Relaxed structures: FrRb2Ag3Sb2

One point defect at a time was put into FrRb2Ag3Sb2: Fr-on-Rb antisite; Rb-on-Ag antisite; Sb-on-Ag antisite. The perfect cell has 32 atoms. Its lattice was held, and the atoms relaxed.

FrRb2Ag3Sb2 (R-3m), relaxed in r2SCAN:
{"group": "R-3m", "cell": {"a": 6.492, "c": 23.238}, "sites": [["Ag", "9d", 0, 0.5, 0.5], ["Fr", "3a", 0, 0, 0], ["Rb", "6c", 0, 0, 0.4135], ["Sb", "6c", 0, 0, 0.2508]]}

FrRb2Ag3Sb2 (R-3m), relaxed in r2SCAN+rVV10:
{"group": "R-3m", "cell": {"a": 6.402, "c": 23.01}, "sites": [["Ag", "9d", 0, 0.5, 0.5], ["Fr", "3a", 0, 0, 0], ["Rb", "6c", 0, 0, 0.4138], ["Sb", "6c", 0, 0, 0.2523]]}

A neutral Fr-on-Rb antisite in FrRb2Ag3Sb2 (R-3m), 32-atom cell, relaxed in r2SCAN:
{"group": "R3m", "cell": {"a": 12.984, "c": 23.238}, "sites": [["Ag", "9b", 0.079, 0.1579, 0.6666], ["Ag", "9b", 0.1679, 0.0839, 0.3325], ["Ag", "18c", 0.0808, 0.4089, 0.6671], ["Fr", "3a", 0, 0, 0.4981], ["Fr", "3a", 0, 0, 0.9171], ["Fr", "9b", 0.0004, 0.5002, 0.5006], ["Rb", "3a", 0, 0, 0.0877], ["Rb", "9b", 0.0006, 0.5003, 0.9125], ["Rb", "9b", 0.0006, 0.5003, 0.0864], ["Sb", "3a", 0, 0, 0.2491], ["Sb", "3a", 0, 0, 0.7546], ["Sb", "9b", 0.0028, 0.5014, 0.7491], ["Sb", "9b", 0.0106, 0.5053, 0.2492]]}

A neutral Fr-on-Rb antisite in FrRb2Ag3Sb2 (R-3m), 32-atom cell, relaxed in PBEsol:
{"group": "R3m", "cell": {"a": 12.745, "c": 22.898}, "sites": [["Ag", "9b", 0.0797, 0.1594, 0.6666], ["Ag", "9b", 0.1675, 0.0837, 0.3327], ["Ag", "18c", 0.0813, 0.4106, 0.6669], ["Fr", "3a", 0, 0, 0.4986], ["Fr", "3a", 0, 0, 0.9162], ["Fr", "9b", 0.0004, 0.5002, 0.5005], ["Rb", "3a", 0, 0, 0.087], ["Rb", "9b", 0.0004, 0.5002, 0.913], ["Rb", "9b", 0.0004, 0.5002, 0.0862], ["Sb", "3a", 0, 0, 0.2479], ["Sb", "3a", 0, 0, 0.7553], ["Sb", "9b", 0.0022, 0.5011, 0.7507], ["Sb", "9b", 0.0091, 0.5045, 0.248]]}

A neutral Fr-on-Rb antisite in FrRb2Ag3Sb2 (R-3m), 32-atom cell, relaxed in r2SCAN+rVV10:
{"group": "R3m", "cell": {"a": 12.803, "c": 23.01}, "sites": [["Ag", "9b", 0.0793, 0.1587, 0.1666], ["Ag", "9b", 0.168, 0.084, 0.8325], ["Ag", "18c", 0.0809, 0.4088, 0.1672], ["Fr", "3a", 0, 0, 0.4178], ["Fr", "3a", 0, 0, 0.9979], ["Fr", "9b", 0.0006, 0.5003, 0.0007], ["Rb", "3a", 0, 0, 0.5876], ["Rb", "9b", 0.0007, 0.5004, 0.5862], ["Rb", "9b", 0.0009, 0.5005, 0.4126], ["Sb", "3a", 0, 0, 0.2557], ["Sb", "3a", 0, 0, 0.7477], ["Sb", "9b", 0.0028, 0.5014, 0.2507], ["Sb", "9b", 0.0103, 0.5051, 0.7476]]}

A neutral Rb-on-Ag antisite in FrRb2Ag3Sb2 (R-3m), 32-atom cell, relaxed in r2SCAN:
{"group": "C2/m", "cell": {"a": 17.21, "b": 12.984, "c": 10.779, "beta": 110.12}, "sites": [["Ag", "2a", 0, 0, 0], ["Ag", "4f", 0.25, 0.25, 0.5], ["Ag", "8j", 0.1191, 0.1305, 0.2436], ["Ag", "8j", 0.1235, 0.3749, 0.2786], ["Fr", "4h", 0, 0.2483, 0.5], ["Fr", "4i", 0.2415, 0, 0], ["Rb", "2b", 0, 0.5, 0], ["Rb", "4i", 0.1642, 0, 0.5836], ["Rb", "4i", 0.1769, 0.5, 0.609], ["Rb", "8j", 0.0879, 0.2504, 0.8992], ["Sb", "4i", 0.002, 0, 0.7499], ["Sb", "4i", 0.0059, 0.5, 0.3092], ["Sb", "8j", 0.2439, 0.2567, 0.2434]]}

A neutral Rb-on-Ag antisite in FrRb2Ag3Sb2 (R-3m), 32-atom cell, relaxed in PBEsol:
{"group": "C2/m", "cell": {"a": 16.946, "b": 12.745, "c": 10.602, "beta": 110.32}, "sites": [["Ag", "2a", 0, 0, 0], ["Ag", "4f", 0.25, 0.25, 0.5], ["Ag", "8j", 0.119, 0.1302, 0.2429], ["Ag", "8j", 0.1241, 0.3747, 0.2802], ["Fr", "4h", 0, 0.2478, 0.5], ["Fr", "4i", 0.2416, 0, 0.9984], ["Rb", "2b", 0, 0.5, 0], ["Rb", "4i", 0.1642, 0, 0.5829], ["Rb", "4i", 0.1782, 0.5, 0.6109], ["Rb", "8j", 0.0876, 0.2502, 0.8992], ["Sb", "4i", 0.0032, 0, 0.7487], ["Sb", "4i", 0.0055, 0.5, 0.3121], ["Sb", "8j", 0.245, 0.2568, 0.2421]]}

A neutral Rb-on-Ag antisite in FrRb2Ag3Sb2 (R-3m), 32-atom cell, relaxed in r2SCAN+rVV10:
{"group": "C2/m", "cell": {"a": 17.028, "b": 12.803, "c": 10.652, "beta": 110.33}, "sites": [["Ag", "2a", 0, 0, 0], ["Ag", "4f", 0.25, 0.25, 0.5], ["Ag", "8j", 0.1192, 0.1303, 0.2437], ["Ag", "8j", 0.1237, 0.3748, 0.2791], ["Fr", "4h", 0, 0.2479, 0.5], ["Fr", "4i", 0.2424, 0, 0.001], ["Rb", "2b", 0, 0.5, 0], ["Rb", "4i", 0.1639, 0, 0.5833], ["Rb", "4i", 0.1776, 0.5, 0.6094], ["Rb", "8j", 0.0877, 0.2505, 0.8996], ["Sb", "4i", 0.0034, 0, 0.7485], ["Sb", "4i", 0.0044, 0.5, 0.3095], ["Sb", "8j", 0.2453, 0.2569, 0.2419]]}

A neutral Sb-on-Ag antisite in FrRb2Ag3Sb2 (R-3m), 32-atom cell, spin-polarized, relaxed in r2SCAN:
{"group": "C2/m", "cell": {"a": 17.21, "b": 12.984, "c": 10.779, "beta": 110.12}, "sites": [["Ag", "2a", 0, 0, 0], ["Ag", "4f", 0.25, 0.25, 0.5], ["Ag", "8j", 0.1204, 0.3795, 0.2529], ["Ag", "8j", 0.1207, 0.1283, 0.2462], ["Fr", "4h", 0, 0.2433, 0.5], ["Fr", "4i", 0.2482, 0.5, 0.9994], ["Rb", "4i", 0.1628, 0, 0.5863], ["Rb", "4i", 0.1784, 0.5, 0.5951], ["Rb", "8j", 0.0861, 0.2533, 0.909], ["Sb", "2b", 0, 0.5, 0], ["Sb", "4i", 0.0018, 0.5, 0.7123], ["Sb", "4i", 0.0024, 0, 0.7505], ["Sb", "8j", 0.2455, 0.2551, 0.2466]]}

A neutral Sb-on-Ag antisite in FrRb2Ag3Sb2 (R-3m), 32-atom cell, spin-polarized, relaxed in PBEsol:
{"group": "C2/m", "cell": {"a": 16.946, "b": 12.745, "c": 10.602, "beta": 110.32}, "sites": [["Ag", "2a", 0, 0, 0], ["Ag", "4f", 0.25, 0.25, 0.5], ["Ag", "8j", 0.1199, 0.3795, 0.2524], ["Ag", "8j", 0.1206, 0.1282, 0.2461], ["Fr", "4h", 0, 0.2432, 0.5], ["Fr", "4i", 0.2482, 0.5, 0.9995], ["Rb", "4i", 0.1631, 0, 0.5861], ["Rb", "4i", 0.1789, 0.5, 0.5951], ["Rb", "8j", 0.0858, 0.2533, 0.9089], ["Sb", "2b", 0, 0.5, 0], ["Sb", "4i", 0.0033, 0.5, 0.7105], ["Sb", "4i", 0.0038, 0, 0.7493], ["Sb", "8j", 0.2464, 0.2552, 0.245]]}

A neutral Sb-on-Ag antisite in FrRb2Ag3Sb2 (R-3m), 32-atom cell, spin-polarized, relaxed in r2SCAN+rVV10:
{"group": "C2/m", "cell": {"a": 17.028, "b": 12.803, "c": 10.652, "beta": 110.33}, "sites": [["Ag", "2a", 0, 0, 0], ["Ag", "4f", 0.25, 0.25, 0.5], ["Ag", "8j", 0.1204, 0.3792, 0.2528], ["Ag", "8j", 0.1206, 0.1285, 0.246], ["Fr", "4h", 0, 0.2427, 0.5], ["Fr", "4i", 0.248, 0.5, 0.9989], ["Rb", "4i", 0.1629, 0, 0.586], ["Rb", "4i", 0.1791, 0.5, 0.595], ["Rb", "8j", 0.086, 0.2532, 0.9088], ["Sb", "2b", 0, 0.5, 0], ["Sb", "4i", 0.0031, 0.5, 0.7108], ["Sb", "4i", 0.0039, 0, 0.7492], ["Sb", "8j", 0.2471, 0.255, 0.2451]]}
